Relaxed crystal structures

V3Mn2Si3 (P63/mcm), relaxed in r2SCAN:
{"group": "P6_3/mcm", "cell": {"a": 6.958, "c": 4.775}, "sites": [["Mn", "4d", "1/3", "2/3", 0], ["V", "6g", 0.2365, 0, 0.25], ["Si", "6g", 0.5968, 0, 0.25]]}

HfMn4Si3 (Cmcm), relaxed in r2SCAN:
{"group": "Cmcm", "cell": {"a": 12.885, "b": 6.836, "c": 4.868}, "sites": [["Hf", "4c", 0, 0.1997, 0.25], ["Mn", "8g", 0.131, 0.8702, 0.25], ["Mn", "8e", 0.3411, 0, 0], ["Si", "4c", 0, 0.6044, 0.25], ["Si", "8g", 0.206, 0.1947, 0.25]]}

LuMn4Si3 (Cmcm), relaxed in r2SCAN:
{"group": "Cmcm", "cell": {"a": 13.21, "b": 6.853, "c": 4.92}, "sites": [["Lu", "4c", 0, 0.1958, 0.25], ["Mn", "8g", 0.1363, 0.8656, 0.25], ["Mn", "8e", 0.3402, 0, 0], ["Si", "4c", 0, 0.6069, 0.25], ["Si", "8g", 0.2059, 0.1925, 0.25]]}

LuMn4Si3N (Cmcm), relaxed in r2SCAN:
{"group": "Cmcm", "cell": {"a": 13.526, "b": 6.914, "c": 4.872}, "sites": [["Lu", "4c", 0, 0.1781, 0.25], ["Mn", "8g", 0.1453, 0.8603, 0.25], ["Mn", "8e", 0.3399, 0, 0], ["Si", "4c", 0, 0.5908, 0.25], ["Si", "8g", 0.203, 0.1912, 0.25], ["N", "4c", 0, 0.8552, 0.25]]}

Mn3PdSi (P212121), relaxed in r2SCAN:
{"group": "P2_12_12_1", "cell": {"a": 6.443, "b": 6.546, "c": 6.759}, "sites": [["Mn", "4a", 0.0427, 0.1288, 0.2979], ["Mn", "4a", 0.1438, 0.7969, 0.5356], ["Mn", "4a", 0.1985, 0.5405, 0.8728], ["Pd", "4a", 0.0548, 0.9301, 0.9247], ["Si", "4a", 0.1944, 0.172, 0.6813]]}

Mn3RhSi (P213), relaxed in r2SCAN:
{"group": "P2_13", "cell": {"a": 6.514}, "sites": [["Mn", "12b", 0.1206, 0.2059, 0.4545], ["Rh", "4a", 0.6825, 0.6825, 0.6825], ["Si", "4a", 0.0637, 0.0637, 0.0637]]}

Mn2FeRhSi (P21), relaxed in r2SCAN:
{"group": "P2_1", "cell": {"a": 6.468, "b": 6.406, "c": 6.491, "beta": 90.92}, "sites": [["Mn", "2a", 0.0391, 0, 0.447], ["Mn", "2a", 0.203, 0.5776, 0.8981], ["Mn", "2a", 0.3102, 0.6577, 0.3612], ["Mn", "2a", 0.45, 0.2633, 0.9666], ["Fe", "2a", 0.1115, 0.3182, 0.2099], ["Fe", "2a", 0.3442, 0.9042, 0.7105], ["Rh", "2a", 0.0757, 0.1858, 0.8151], ["Rh", "2a", 0.441, 0.0578, 0.3141], ["Si", "2a", 0.1755, 0.9382, 0.0746], ["Si", "2a", 0.3092, 0.3059, 0.557]]}

Mn3RuSi (P212121), relaxed in r2SCAN:
{"group": "P2_12_12_1", "cell": {"a": 6.482, "b": 6.488, "c": 6.539}, "sites": [["Mn", "4a", 0.0504, 0.1405, 0.2912], ["Mn", "4a", 0.1191, 0.7941, 0.5438], ["Mn", "4a", 0.2034, 0.54, 0.8908], ["Ru", "4a", 0.1812, 0.1805, 0.6869], ["Si", "4a", 0.0681, 0.9329, 0.9348]]}

Mn3RuSi (R3m), relaxed in r2SCAN:
{"group": "R3m", "cell": {"a": 4.189, "c": 13.143}, "sites": [["Si", "3a", 0, 0, 0], ["Mn", "3a", 0, 0, 0.1868], ["Ru", "3a", 0, 0, 0.3879], ["Mn", "3a", 0, 0, 0.5996], ["Mn", "3a", 0, 0, 0.8008]]}

Mn3RuSi (P4/nmm), relaxed in r2SCAN:
{"group": "P4/nmm", "origin": 1, "cell": {"a": 4.187, "c": 15.284}, "sites": [["Mn", "2a", 0, 0, 0], ["Si", "2c", 0, 0.5, 0.1037], ["Mn", "2c", 0, 0.5, 0.9108], ["Ru", "4f", 0, 0, 0.1908], ["Mn", "2c", 0, 0.5, 0.2967], ["Si", "2c", 0, 0.5, 0.7242], ["Mn", "4f", 0, 0, 0.387], ["Mn", "2c", 0, 0.5, 0.4996]]}
